Relaxed structures from a DFT study of the etch step (*O)2SiF2 + PF3(g) → (*O)SiF3 + *OPF2 (PF3 breaking the Si-O back bond; once the site has reacted with 1 HF) on α-cristobalite SiO2(101) with 4.9 single silanols per nm²

They can include metastable forms, forms that only their symmetry keeps from distorting, and reference structures, such as a clean host or a free molecule. Many lattices were held, and may come from another functional. Learned potentials proposed many of the starting structures, and made any amorphous part.

A slab (5 F, 16 H, 63 O, 1 P and 32 Si atoms), relaxed in r2SCAN+rVV10 with the first 40 atoms held:
117
Lattice="12.8567 0 0 -2.0524 12.6918 0 0 0 25" pbc="T T F"
H 7.08 2.814 6
H 3.353 5.987 6
H -0.375 9.16 6
H 8.755 12.333 6
H 1.73 0.184 6.474
H 10.859 3.357 6.474
H 7.132 6.53 6.474
H 3.405 9.703 6.474
O 5.86 1.102 7.332
O 2.133 4.275 7.332
O 11.262 7.448 7.332
O 7.535 10.621 7.332
Si 6.589 2.542 7.355
Si 2.862 5.715 7.355
Si -0.866 8.888 7.355
Si 8.264 12.061 7.355
Si 2.254 0.295 7.843
O 9.267 0.518 7.774
Si 11.383 3.467 7.843
O 5.539 3.691 7.774
Si 7.656 6.64 7.843
O 1.812 6.864 7.774
Si 3.929 9.813 7.843
O 10.941 10.037 7.774
O 0 2.816 7.898
O 9.129 5.989 7.898
O 5.402 9.162 7.898
O 1.675 12.335 7.898
Si 5.232 0.017 8.345
O 2.383 1.84 8.29
Si 1.505 3.19 8.345
O 11.512 5.013 8.29
Si 10.634 6.363 8.345
O 7.785 8.186 8.29
Si 6.907 9.536 8.345
O 4.058 11.358 8.29
O 7.806 2.577 8.414
O 4.078 5.75 8.414
O 0.351 8.923 8.414
O 9.481 12.096 8.414
Si 10.779 11.238 8.846
Si 9.106 1.718 8.852
O 10.408 2.672 8.869
Si 5.379 4.894 8.853
O 6.679 5.85 8.864
Si 1.649 8.066 8.853
O 2.952 9.023 8.864
O -0.771 12.191 8.864
O 1.524 3.846 9.816
O 10.62 7.03 9.816
O 6.983 10.145 9.827
O 5.284 0.615 9.851
O 8.904 1.108 10.346
O 5.19 4.318 10.348
O 10.569 10.658 10.333
O 1.443 7.508 10.354
H 5.39 11.932 10.743
O 0.045 2.212 11.232
Si 4.591 0.477 11.306
Si 0.835 3.626 11.254
O 9.117 5.465 11.273
Si 9.948 6.854 11.275
O 5.426 8.598 11.342
Si 6.259 9.984 11.261
O 5.217 11.228 11.382
O 1.786 11.744 11.38
O 3.544 1.69 11.536
O -0.178 4.84 11.571
O 8.96 8.084 11.619
Si 11.076 10.898 11.85
Si 9.416 1.44 11.861
Si 5.669 4.543 11.882
Si 1.925 7.697 11.889
O -0.315 10.252 12.044
O 10.861 0.784 12.139
O 9.567 3.025 12.083
O 7.132 3.906 12.121
O 3.396 7.072 12.095
O 5.784 6.113 12.243
O -1.642 12.473 12.182
O 2.046 9.258 12.305
Si 12.421 1.143 12.358
O 1.988 3.641 12.389
Si 8.671 4.346 12.361
O 11.141 6.841 12.368
Si 4.933 7.473 12.403
O 7.392 10.033 12.41
Si 1.211 10.637 12.408
O 5.712 0.64 12.453
Si 3.324 2.791 12.717
Si -0.42 5.95 12.731
O 4.602 3.773 12.823
O 0.872 6.922 12.842
Si 8.74 9.2 12.785
O 10.026 10.18 12.835
O 8.357 0.774 12.878
Si 6.919 0.416 13.476
O -0.193 1.78 13.839
O 8.851 4.888 13.87
O 5.203 7.998 13.919
O 1.375 11.306 13.883
O 2.97 2.072 14.133
O -0.788 5.226 14.139
H 4.96 8.901 14.144
F 4.853 11.653 14.086
H 0.721 1.752 14.161
H 9.745 5.071 14.191
H -0.413 4.358 14.324
O 8.607 8.564 14.262
H 3.604 1.457 14.516
H 7.785 8.115 14.485
H 1.248 10.741 14.649
F 6.63 1.369 14.699
P 8.517 12.201 15.359
F 9.896 0.928 15.487
F 7.255 11.351 15.768
F 9.23 12.192 16.763

A slab (5 F, 16 H, 63 O, 1 P and 32 Si atoms), relaxed in r2SCAN+rVV10 with the first 40 atoms held:
117
Lattice="12.8567 0 0 -2.0524 12.6918 0 0 0 25" pbc="T T F"
H 7.08 2.814 6
H 3.353 5.987 6
H -0.375 9.16 6
H 8.755 12.333 6
H 1.73 0.184 6.474
H 10.859 3.357 6.474
H 7.132 6.53 6.474
H 3.405 9.703 6.474
O 5.86 1.102 7.332
O 2.133 4.275 7.332
O 11.262 7.448 7.332
O 7.535 10.621 7.332
Si 6.589 2.542 7.355
Si 2.862 5.715 7.355
Si -0.866 8.888 7.355
Si 8.264 12.061 7.355
Si 2.254 0.295 7.843
O 9.267 0.518 7.774
Si 11.383 3.467 7.843
O 5.539 3.691 7.774
Si 7.656 6.64 7.843
O 1.812 6.864 7.774
Si 3.929 9.813 7.843
O 10.941 10.037 7.774
O 0 2.816 7.898
O 9.129 5.989 7.898
O 5.402 9.162 7.898
O 1.675 12.335 7.898
Si 5.232 0.017 8.345
O 2.383 1.84 8.29
Si 1.505 3.19 8.345
O 11.512 5.013 8.29
Si 10.634 6.363 8.345
O 7.785 8.186 8.29
Si 6.907 9.536 8.345
O 4.058 11.358 8.29
O 7.806 2.577 8.414
O 4.078 5.75 8.414
O 0.351 8.923 8.414
O 9.481 12.096 8.414
Si 10.771 11.237 8.842
Si 9.105 1.716 8.856
O 10.412 2.662 8.861
Si 5.374 4.894 8.85
O 6.677 5.846 8.862
Si 1.646 8.06 8.851
O 2.949 9.02 8.867
O -0.772 12.182 8.865
O 1.605 3.925 9.774
O 10.689 7.073 9.792
O 6.948 10.132 9.842
O 5.271 0.543 9.896
O 5.167 4.296 10.336
O 1.426 7.451 10.33
O 10.466 10.682 10.321
O 8.946 1.15 10.386
O 0.364 2.151 11.138
O 9.005 5.645 11.146
Si 1 3.632 11.23
Si 9.991 6.919 11.236
O 1.587 11.614 11.189
H 5.418 11.959 11.203
Si 4.493 0.293 11.294
O 5.449 8.489 11.311
Si 6.244 9.899 11.279
O 5.159 11.084 11.52
O 3.565 1.578 11.597
O -0.118 4.731 11.591
O 9.114 8.215 11.595
Si 9.654 1.66 11.765
O 9.783 3.264 11.771
Si 5.734 4.471 11.844
Si 11.006 10.88 11.826
Si 1.896 7.627 11.868
O -0.467 10.05 11.936
O 11.079 0.945 11.981
O 7.23 3.883 11.956
O 3.379 7.035 12.073
O -1.518 12.426 12.147
Si 8.731 4.436 12.183
Si 12.649 1.158 12.278
O 2.177 3.695 12.337
O 5.774 6.028 12.265
O 11.146 6.721 12.347
O 1.941 9.197 12.258
Si 1.035 10.525 12.258
Si 4.924 7.393 12.391
O 7.362 9.955 12.439
O 5.514 0.161 12.573
Si 3.419 2.739 12.73
Si -0.412 5.846 12.732
O 4.776 3.605 12.823
O 0.867 6.838 12.835
Si 8.757 9.225 12.815
O 9.938 10.33 12.896
O 8.744 1.225 13.05
O 0.029 1.82 13.744
O 8.886 4.924 13.713
O 1.102 11.332 13.678
O 5.173 7.925 13.904
Si 3.806 12.059 13.912
F 3.585 10.496 13.956
H 0.938 1.788 14.088
H 9.772 4.98 14.095
O -0.777 5.115 14.135
O 2.994 2.09 14.161
H 4.767 8.763 14.151
H -0.498 4.198 14.255
O 8.684 8.502 14.252
F 5.313 12.145 14.332
H 7.924 7.944 14.446
H 0.897 10.853 14.485
P 9.195 1.234 14.608
H 3.588 1.461 14.588
F 10.156 2.512 14.587
F 5.064 0.033 15.107
F 7.918 1.981 15.172

A slab (5 F, 16 H, 63 O, 1 P and 32 Si atoms), relaxed in r2SCAN+rVV10 with the first 40 atoms held:
117
Lattice="12.8567 0 0 -2.0524 12.6918 0 0 0 25" pbc="T T F"
H 7.08 2.814 6
H 3.353 5.987 6
H -0.375 9.16 6
H 8.755 12.333 6
H 1.73 0.184 6.474
H 10.859 3.357 6.474
H 7.132 6.53 6.474
H 3.405 9.703 6.474
O 5.86 1.102 7.332
O 2.133 4.275 7.332
O 11.262 7.448 7.332
O 7.535 10.621 7.332
Si 6.589 2.542 7.355
Si 2.862 5.715 7.355
Si -0.866 8.888 7.355
Si 8.264 12.061 7.355
Si 2.254 0.295 7.843
O 9.267 0.518 7.774
Si 11.383 3.467 7.843
O 5.539 3.691 7.774
Si 7.656 6.64 7.843
O 1.812 6.864 7.774
Si 3.929 9.813 7.843
O 10.941 10.037 7.774
O 0 2.816 7.898
O 9.129 5.989 7.898
O 5.402 9.162 7.898
O 1.675 12.335 7.898
Si 5.232 0.017 8.345
O 2.383 1.84 8.29
Si 1.505 3.19 8.345
O 11.512 5.013 8.29
Si 10.634 6.363 8.345
O 7.785 8.186 8.29
Si 6.907 9.536 8.345
O 4.058 11.358 8.29
O 7.806 2.577 8.414
O 4.078 5.75 8.414
O 0.351 8.923 8.414
O 9.481 12.096 8.414
Si 9.106 1.719 8.848
Si 10.779 11.237 8.85
O 10.407 2.673 8.867
Si 5.381 4.892 8.853
O 6.679 5.851 8.862
Si 1.65 8.066 8.853
O 2.952 9.024 8.863
O -0.773 12.192 8.864
O 5.275 0.625 9.848
O 1.502 3.855 9.815
O 10.634 7.038 9.809
O 6.959 10.154 9.826
O 8.905 1.102 10.337
O 5.222 4.295 10.345
O 10.576 10.66 10.341
O 1.455 7.5 10.352
H 5.364 11.971 10.746
Si 4.554 0.519 11.292
O 0.006 2.269 11.265
Si 0.814 3.672 11.26
O 9.076 5.528 11.275
Si 9.932 6.9 11.251
Si 6.224 10.019 11.26
O 5.424 8.62 11.363
O 5.18 11.26 11.373
O 1.712 11.807 11.37
O 3.525 1.753 11.5
O -0.186 4.902 11.573
O 8.968 8.156 11.554
Si 9.402 1.472 11.846
Si 5.674 4.568 11.881
Si 1.927 7.738 11.886
Si 11.058 10.929 11.864
O 9.569 3.066 12.006
O 3.383 7.105 12.141
O -0.337 10.295 12.104
O 10.835 0.809 12.161
O 7.138 3.952 12.192
O 5.781 6.145 12.177
O 2.04 9.31 12.243
O -1.668 12.511 12.162
Si 12.394 1.175 12.37
O 1.975 3.697 12.388
Si 8.689 4.379 12.353
O 11.105 6.896 12.367
Si 4.925 7.496 12.426
O 7.373 10.101 12.396
Si 1.204 10.678 12.413
O 5.662 0.684 12.454
Si 3.309 2.836 12.699
Si -0.437 6.023 12.722
Si 8.701 9.242 12.735
O 4.592 3.812 12.819
O 0.849 6.994 12.841
O 9.986 10.223 12.848
O 8.309 0.862 12.855
Si 6.879 0.519 13.474
O -0.218 1.778 13.864
O 9 4.891 13.862
O 5.078 8.025 13.944
O 1.416 11.307 13.898
O 2.952 2.096 14.105
H 9.936 4.983 14.105
O -0.852 5.333 14.135
O 8.351 8.504 14.14
F 4.836 11.79 14.145
H 0.695 1.753 14.187
H 5.965 8.237 14.261
H 8.9 7.772 14.436
H 3.575 1.463 14.473
H -0.368 4.58 14.487
H 1.741 10.722 14.587
F 6.6 1.531 14.654
P 10.18 2.107 15.646
F 11.07 3.374 15.976
F 11.016 1.063 16.471
F 9.07 2.372 16.726

A slab (5 F, 16 H, 63 O, 1 P and 32 Si atoms), relaxed in r2SCAN+rVV10 with the first 40 atoms held:
117
Lattice="12.8567 0 0 -2.0524 12.6918 0 0 0 25" pbc="T T F"
H 7.08 2.814 6
H 3.353 5.987 6
H -0.375 9.16 6
H 8.755 12.333 6
H 1.73 0.184 6.474
H 10.859 3.357 6.474
H 7.132 6.53 6.474
H 3.405 9.703 6.474
O 5.86 1.102 7.332
O 2.133 4.275 7.332
O 11.262 7.448 7.332
O 7.535 10.621 7.332
Si 6.589 2.542 7.355
Si 2.862 5.715 7.355
Si -0.866 8.888 7.355
Si 8.264 12.061 7.355
Si 2.254 0.295 7.843
O 9.267 0.518 7.774
Si 11.383 3.467 7.843
O 5.539 3.691 7.774
Si 7.656 6.64 7.843
O 1.812 6.864 7.774
Si 3.929 9.813 7.843
O 10.941 10.037 7.774
O 0 2.816 7.898
O 9.129 5.989 7.898
O 5.402 9.162 7.898
O 1.675 12.335 7.898
Si 5.232 0.017 8.345
O 2.383 1.84 8.29
Si 1.505 3.19 8.345
O 11.512 5.013 8.29
Si 10.634 6.363 8.345
O 7.785 8.186 8.29
Si 6.907 9.536 8.345
O 4.058 11.358 8.29
O 7.806 2.577 8.414
O 4.078 5.75 8.414
O 0.351 8.923 8.414
O 9.481 12.096 8.414
Si 9.107 1.721 8.85
O 10.408 2.674 8.867
Si 5.379 4.893 8.852
O 6.679 5.849 8.862
Si 1.649 8.065 8.857
O 2.952 9.023 8.864
Si 10.779 11.238 8.851
O -0.771 12.19 8.864
O 1.522 3.853 9.812
O 10.649 7.036 9.811
O 6.948 10.151 9.827
O 5.278 0.608 9.856
O 5.199 4.293 10.339
O 10.56 10.679 10.348
O 8.915 1.128 10.351
O 1.445 7.504 10.357
H 5.337 11.941 10.778
O 0.026 2.218 11.211
Si 0.819 3.632 11.242
O 9.063 5.494 11.207
Si 9.935 6.858 11.242
Si 4.564 0.48 11.302
O 5.409 8.584 11.339
Si 6.21 9.985 11.258
O 5.169 11.224 11.402
O 1.734 11.76 11.375
O 3.524 1.705 11.514
O -0.201 4.846 11.546
O 8.968 8.108 11.559
Si 9.403 1.488 11.864
Si 5.651 4.549 11.876
Si 1.897 7.71 11.902
Si 11.033 10.92 11.879
O 9.569 3.077 12.069
O 3.361 7.087 12.145
O -0.362 10.278 12.1
O 10.836 0.827 12.191
O 7.122 3.934 12.156
O 5.758 6.122 12.195
O -1.693 12.493 12.227
Si 8.662 4.392 12.33
O 1.991 9.273 12.299
Si 12.402 1.185 12.372
O 1.97 3.658 12.379
O 11.086 6.814 12.38
Si 4.904 7.479 12.421
O 7.36 10.042 12.393
Si 1.177 10.659 12.423
O 5.671 0.64 12.465
Si 3.302 2.797 12.702
Si -0.45 5.94 12.718
Si 8.69 9.192 12.737
O 4.582 3.777 12.814
O 0.822 6.932 12.835
O 9.962 10.191 12.847
O 8.312 0.868 12.868
Si 6.883 0.541 13.501
O -0.188 1.883 13.818
O 8.93 5.009 13.809
O 5.064 8.03 13.93
O 1.366 11.346 13.886
O 2.943 2.064 14.11
H 9.847 4.974 14.124
O -0.82 5.185 14.114
O 8.369 8.442 14.145
H 0.711 1.792 14.17
H 5.951 8.252 14.24
F 4.878 11.839 14.226
H -0.422 4.322 14.283
H 8.741 7.565 14.295
H 3.524 1.367 14.433
F 6.576 1.595 14.634
H 1.336 10.781 14.662
P 8.322 11.796 15.324
F 9.878 12.036 15.426
F 9.928 0.607 15.498
F 8.094 11.348 16.815

A slab (5 F, 16 H, 63 O, 1 P and 32 Si atoms), relaxed in r2SCAN+rVV10 with the first 40 atoms held:
117
Lattice="12.8567 0 0 -2.0524 12.6918 0 0 0 25" pbc="T T F"
H 7.08 2.814 6
H 3.353 5.987 6
H -0.375 9.16 6
H 8.755 12.333 6
H 1.73 0.184 6.474
H 10.859 3.357 6.474
H 7.132 6.53 6.474
H 3.405 9.703 6.474
O 5.86 1.102 7.332
O 2.133 4.275 7.332
O 11.262 7.448 7.332
O 7.535 10.621 7.332
Si 6.589 2.542 7.355
Si 2.862 5.715 7.355
Si -0.866 8.888 7.355
Si 8.264 12.061 7.355
Si 2.254 0.295 7.843
O 9.267 0.518 7.774
Si 11.383 3.467 7.843
O 5.539 3.691 7.774
Si 7.656 6.64 7.843
O 1.812 6.864 7.774
Si 3.929 9.813 7.843
O 10.941 10.037 7.774
O 0 2.816 7.898
O 9.129 5.989 7.898
O 5.402 9.162 7.898
O 1.675 12.335 7.898
Si 5.232 0.017 8.345
O 2.383 1.84 8.29
Si 1.505 3.19 8.345
O 11.512 5.013 8.29
Si 10.634 6.363 8.345
O 7.785 8.186 8.29
Si 6.907 9.536 8.345
O 4.058 11.358 8.29
O 7.806 2.577 8.414
O 4.078 5.75 8.414
O 0.351 8.923 8.414
O 9.481 12.096 8.414
Si 9.102 1.72 8.844
O 10.408 2.668 8.87
Si 5.38 4.892 8.852
O 6.679 5.85 8.862
Si 1.651 8.066 8.858
O 2.953 9.022 8.864
Si 10.779 11.239 8.854
O -0.771 12.19 8.865
O 5.29 0.623 9.845
O 1.53 3.818 9.829
O 10.658 7.026 9.815
O 6.953 10.157 9.825
O 8.856 1.117 10.33
O 5.208 4.292 10.338
O 1.452 7.518 10.365
O 10.562 10.702 10.361
H 5.293 11.896 10.829
O 9.121 5.438 11.215
Si 4.573 0.47 11.285
O 0.028 2.217 11.275
Si 0.861 3.609 11.28
Si 9.963 6.82 11.253
O 5.458 8.534 11.313
Si 6.227 9.953 11.256
O 1.773 11.73 11.324
O 5.156 11.159 11.436
O 3.507 1.663 11.516
O -0.143 4.84 11.572
O 8.979 8.056 11.58
Si 9.385 1.427 11.834
Si 5.668 4.524 11.877
Si 1.92 7.717 11.907
Si 11.039 10.921 11.894
O 10.815 0.719 12.058
O 9.578 3.007 12.088
O 7.145 3.909 12.138
O 3.384 7.09 12.136
O -0.341 10.309 12.091
O 5.778 6.093 12.219
Si 8.689 4.34 12.331
O 2.02 9.281 12.313
O -1.709 12.484 12.305
O 5.694 0.64 12.432
Si 12.343 1.16 12.37
O 2.008 3.609 12.418
O 11.118 6.794 12.388
Si 4.932 7.457 12.413
O 7.383 10.013 12.386
Si 1.2 10.665 12.405
Si 3.343 2.739 12.737
Si -0.409 5.937 12.736
Si 8.708 9.158 12.739
O 4.602 3.753 12.806
O 0.851 6.943 12.847
O 8.331 0.78 12.864
O 9.982 10.155 12.853
Si 6.875 0.593 13.501
O 12.495 1.916 13.804
O 8.957 4.952 13.813
O 5.096 8.044 13.91
O 1.334 11.357 13.878
H 9.876 4.928 14.121
O -0.77 5.185 14.136
H 3.097 1.025 14.167
O 3.205 1.983 14.157
H 5.992 8.212 14.228
O 8.376 8.43 14.158
H -0.335 4.34 14.306
H 8.776 7.571 14.334
F 4.77 11.929 14.306
H 2.017 11.024 14.467
H 12.364 1.384 14.596
F 6.643 1.734 14.556
P 8.024 11.694 15.39
F 9.501 12.294 15.35
F 9.347 0.367 15.685
F 8.079 11.168 16.866

A slab (5 F, 16 H, 63 O, 1 P and 32 Si atoms), relaxed in r2SCAN+rVV10 with the first 40 atoms held:
117
Lattice="12.8567 0 0 -2.0524 12.6918 0 0 0 25" pbc="T T F"
H 7.08 2.814 6
H 3.353 5.987 6
H -0.375 9.16 6
H 8.755 12.333 6
H 1.73 0.184 6.474
H 10.859 3.357 6.474
H 7.132 6.53 6.474
H 3.405 9.703 6.474
O 5.86 1.102 7.332
O 2.133 4.275 7.332
O 11.262 7.448 7.332
O 7.535 10.621 7.332
Si 6.589 2.542 7.355
Si 2.862 5.715 7.355
Si -0.866 8.888 7.355
Si 8.264 12.061 7.355
Si 2.254 0.295 7.843
O 9.267 0.518 7.774
Si 11.383 3.467 7.843
O 5.539 3.691 7.774
Si 7.656 6.64 7.843
O 1.812 6.864 7.774
Si 3.929 9.813 7.843
O 10.941 10.037 7.774
O 0 2.816 7.898
O 9.129 5.989 7.898
O 5.402 9.162 7.898
O 1.675 12.335 7.898
Si 5.232 0.017 8.345
O 2.383 1.84 8.29
Si 1.505 3.19 8.345
O 11.512 5.013 8.29
Si 10.634 6.363 8.345
O 7.785 8.186 8.29
Si 6.907 9.536 8.345
O 4.058 11.358 8.29
O 7.806 2.577 8.414
O 4.078 5.75 8.414
O 0.351 8.923 8.414
O 9.481 12.096 8.414
Si 10.78 11.237 8.847
Si 9.106 1.718 8.851
O 10.408 2.671 8.867
Si 5.378 4.893 8.852
O 6.679 5.849 8.863
Si 1.649 8.066 8.854
O 2.953 9.022 8.864
O -0.772 12.192 8.864
O 1.528 3.855 9.812
O 10.62 7.032 9.816
O 6.98 10.145 9.827
O 5.288 0.615 9.853
O 8.901 1.107 10.343
O 5.187 4.313 10.346
O 10.572 10.657 10.335
O 1.441 7.511 10.356
H 5.402 11.954 10.744
O 0.034 2.238 11.227
Si 0.835 3.645 11.249
Si 4.59 0.475 11.304
O 9.09 5.498 11.278
Si 9.942 6.874 11.274
O 5.399 8.611 11.333
Si 6.243 9.991 11.255
O 5.211 11.244 11.371
O 1.764 11.751 11.365
O 3.548 1.695 11.529
O -0.172 4.864 11.559
O 8.977 8.122 11.613
Si 9.411 1.46 11.854
Si 5.66 4.547 11.88
Si 1.915 7.71 11.892
Si 11.064 10.92 11.853
O 9.567 3.049 12.049
O 10.854 0.802 12.134
O 7.125 3.916 12.127
O 3.383 7.082 12.108
O -0.334 10.265 12.076
O 5.771 6.12 12.228
O -1.644 12.499 12.159
Si 12.412 1.163 12.345
O 2.031 9.272 12.302
O 1.988 3.653 12.385
Si 8.664 4.361 12.354
O 11.129 6.845 12.373
Si 4.923 7.48 12.397
O 7.365 10.028 12.411
Si 1.199 10.653 12.409
O 5.698 0.618 12.467
Si 3.318 2.792 12.71
Si -0.426 5.961 12.729
O 4.594 3.777 12.824
O 0.86 6.94 12.846
Si 8.728 9.227 12.785
O 9.991 10.239 12.844
O 8.338 0.827 12.873
Si 6.92 0.423 13.482
O -0.202 1.783 13.834
O 8.857 4.883 13.869
O 5.211 7.999 13.912
O 1.386 11.34 13.875
O 2.956 2.059 14.119
O -0.793 5.223 14.13
H 4.971 8.903 14.141
F 4.898 11.66 14.093
H 0.714 1.752 14.151
H 9.753 5.069 14.179
H -0.394 4.368 14.322
O 8.613 8.581 14.259
H 3.538 1.36 14.436
H 7.8 8.113 14.48
F 6.614 1.366 14.709
H 1.257 10.789 14.651
F 8.137 11.926 14.714
P 9.308 11.962 15.765
F 10.955 0.62 16.465
F 8.662 10.99 16.818

A slab (5 F, 16 H, 63 O, 1 P and 32 Si atoms), relaxed in r2SCAN+rVV10 with the first 40 atoms held:
117
Lattice="12.8567 0 0 -2.0524 12.6918 0 0 0 25" pbc="T T F"
H 7.08 2.814 6
H 3.353 5.987 6
H -0.375 9.16 6
H 8.755 12.333 6
H 1.73 0.184 6.474
H 10.859 3.357 6.474
H 7.132 6.53 6.474
H 3.405 9.703 6.474
O 5.86 1.102 7.332
O 2.133 4.275 7.332
O 11.262 7.448 7.332
O 7.535 10.621 7.332
Si 6.589 2.542 7.355
Si 2.862 5.715 7.355
Si -0.866 8.888 7.355
Si 8.264 12.061 7.355
Si 2.254 0.295 7.843
O 9.267 0.518 7.774
Si 11.383 3.467 7.843
O 5.539 3.691 7.774
Si 7.656 6.64 7.843
O 1.812 6.864 7.774
Si 3.929 9.813 7.843
O 10.941 10.037 7.774
O 0 2.816 7.898
O 9.129 5.989 7.898
O 5.402 9.162 7.898
O 1.675 12.335 7.898
Si 5.232 0.017 8.345
O 2.383 1.84 8.29
Si 1.505 3.19 8.345
O 11.512 5.013 8.29
Si 10.634 6.363 8.345
O 7.785 8.186 8.29
Si 6.907 9.536 8.345
O 4.058 11.358 8.29
O 7.806 2.577 8.414
O 4.078 5.75 8.414
O 0.351 8.923 8.414
O 9.481 12.096 8.414
Si 10.775 11.237 8.846
Si 9.103 1.717 8.85
O 10.41 2.669 8.871
Si 5.377 4.891 8.857
O 6.683 5.843 8.866
Si 1.65 8.063 8.852
O 2.951 9.023 8.867
O -0.772 12.188 8.867
O 1.563 3.939 9.765
O 10.671 7.013 9.819
O 6.938 10.155 9.831
O 5.243 0.616 9.866
O 1.452 7.472 10.342
O 10.528 10.661 10.33
O 8.901 1.141 10.359
O 5.199 4.292 10.353
O 0.509 2.076 11.178
Si 0.994 3.617 11.226
O 9.278 5.286 11.204
Si 4.549 0.391 11.3
Si 10.026 6.723 11.265
O 5.618 8.394 11.276
Si 6.291 9.869 11.288
O 1.753 11.653 11.317
O -0.174 4.661 11.616
O 8.982 7.891 11.638
O 5.129 10.928 11.636
O 11.163 0.856 11.727
O 3.528 1.595 11.653
Si 9.641 1.352 11.777
Si 11.106 10.778 11.834
Si 5.743 4.455 11.875
Si 1.976 7.613 11.869
O -0.297 10.081 11.901
H 5.383 11.807 11.941
O 7.225 3.841 12.045
O 3.459 7.009 12.028
Si 12.667 1.079 12.248
O 9.627 2.887 12.258
O 2.19 3.811 12.292
Si 8.755 4.248 12.34
O 5.828 5.999 12.308
O 2.068 9.168 12.312
Si 1.194 10.52 12.334
O -1.527 12.326 12.263
O 11.206 6.727 12.373
Si 4.991 7.384 12.384
O 7.504 9.968 12.367
O 5.714 0.441 12.483
Si 3.361 2.802 12.742
Si -0.359 5.826 12.739
O 4.761 3.601 12.849
O 0.945 6.782 12.807
Si 8.781 9.052 12.756
O 10.101 9.988 12.818
O 8.919 0.385 12.885
O -0.134 1.799 13.709
O 8.93 4.937 13.805
O 1.242 11.22 13.805
O 5.056 8.023 13.867
P 5.519 0.506 14.07
H 0.742 1.795 14.127
O 2.821 2.22 14.166
H 9.82 4.891 14.183
O -0.721 5.127 14.165
H 5.918 8.278 14.219
O 8.424 8.379 14.191
H -0.388 4.232 14.306
H 8.709 7.47 14.338
F 8.877 12.082 14.264
Si 7.405 12.625 14.337
F 6.838 1.287 14.444
F 3.963 11.765 14.468
H 3.4 1.559 14.578
H 1.383 10.647 14.563
F 6.519 11.489 14.935
F 9.477 1.152 15.324

A slab (5 F, 16 H, 63 O, 1 P and 32 Si atoms), relaxed in r2SCAN+rVV10 with the first 40 atoms held:
117
Lattice="12.8567 0 0 -2.0524 12.6918 0 0 0 25" pbc="T T F"
H 7.08 2.814 6
H 3.353 5.987 6
H -0.375 9.16 6
H 8.755 12.333 6
H 1.73 0.184 6.474
H 10.859 3.357 6.474
H 7.132 6.53 6.474
H 3.405 9.703 6.474
O 5.86 1.102 7.332
O 2.133 4.275 7.332
O 11.262 7.448 7.332
O 7.535 10.621 7.332
Si 6.589 2.542 7.355
Si 2.862 5.715 7.355
Si -0.866 8.888 7.355
Si 8.264 12.061 7.355
Si 2.254 0.295 7.843
O 9.267 0.518 7.774
Si 11.383 3.467 7.843
O 5.539 3.691 7.774
Si 7.656 6.64 7.843
O 1.812 6.864 7.774
Si 3.929 9.813 7.843
O 10.941 10.037 7.774
O 0 2.816 7.898
O 9.129 5.989 7.898
O 5.402 9.162 7.898
O 1.675 12.335 7.898
Si 5.232 0.017 8.345
O 2.383 1.84 8.29
Si 1.505 3.19 8.345
O 11.512 5.013 8.29
Si 10.634 6.363 8.345
O 7.785 8.186 8.29
Si 6.907 9.536 8.345
O 4.058 11.358 8.29
O 7.806 2.577 8.414
O 4.078 5.75 8.414
O 0.351 8.923 8.414
O 9.481 12.096 8.414
Si 9.097 1.714 8.851
O 10.407 2.664 8.873
Si 5.378 4.892 8.854
O 6.684 5.844 8.865
Si 1.651 8.063 8.852
O 2.951 9.024 8.866
Si 10.779 11.238 8.851
O -0.772 12.194 8.868
O 5.235 0.649 9.849
O 1.555 3.905 9.782
O 10.688 7.005 9.822
O 6.934 10.18 9.818
O 8.851 1.124 10.35
O 5.203 4.299 10.348
O 1.462 7.475 10.345
O 10.579 10.667 10.347
O 9.391 5.223 11.223
Si 4.588 0.443 11.307
O 0.473 2.113 11.289
Si 1.013 3.633 11.265
Si 10.072 6.692 11.276
O 5.66 8.386 11.257
Si 6.314 9.865 11.279
O 1.826 11.692 11.353
O 11.139 0.77 11.591
O -0.131 4.706 11.641
O 8.994 7.832 11.646
O 3.547 1.613 11.705
O 5.138 10.893 11.669
Si 9.626 1.278 11.756
Si 5.78 4.467 11.856
Si 2.014 7.633 11.861
Si -1.718 10.784 11.861
H 5.359 11.797 11.917
O 7.268 3.857 11.984
O 3.494 7.017 12.008
O -0.238 10.153 11.97
Si 12.583 1.063 12.255
O 9.622 2.798 12.281
O 2.23 3.839 12.301
Si 8.801 4.195 12.335
O 5.87 6.008 12.298
O 2.121 9.189 12.288
O 7.565 9.958 12.314
O -1.573 12.331 12.332
O 5.824 0.546 12.414
O 11.247 6.756 12.387
Si 5.026 7.386 12.369
Si 1.275 10.556 12.368
Si 8.811 9.019 12.737
Si 3.396 2.836 12.785
O 4.812 3.62 12.843
Si -0.311 5.869 12.763
O 0.991 6.826 12.827
O 10.141 9.942 12.813
O 8.939 0.28 12.87
O 12.494 1.794 13.708
O 8.957 4.873 13.808
O 5.089 8.035 13.848
O 1.413 11.229 13.846
P 5.74 0.85 13.982
F 6.947 1.85 14.117
O 2.912 2.324 14.24
H 9.849 4.845 14.184
O -0.668 5.183 14.197
H 5.95 8.296 14.197
O 8.427 8.376 14.18
H 8.704 7.467 14.342
F 8.923 12.147 14.301
Si 7.363 12.398 14.295
H -0.228 4.349 14.399
H 12.486 1.221 14.479
F 4.441 12.264 14.519
H 1.499 10.638 14.598
H 3.502 1.692 14.669
F 6.691 11.049 14.696
F 9.152 0.749 15.436
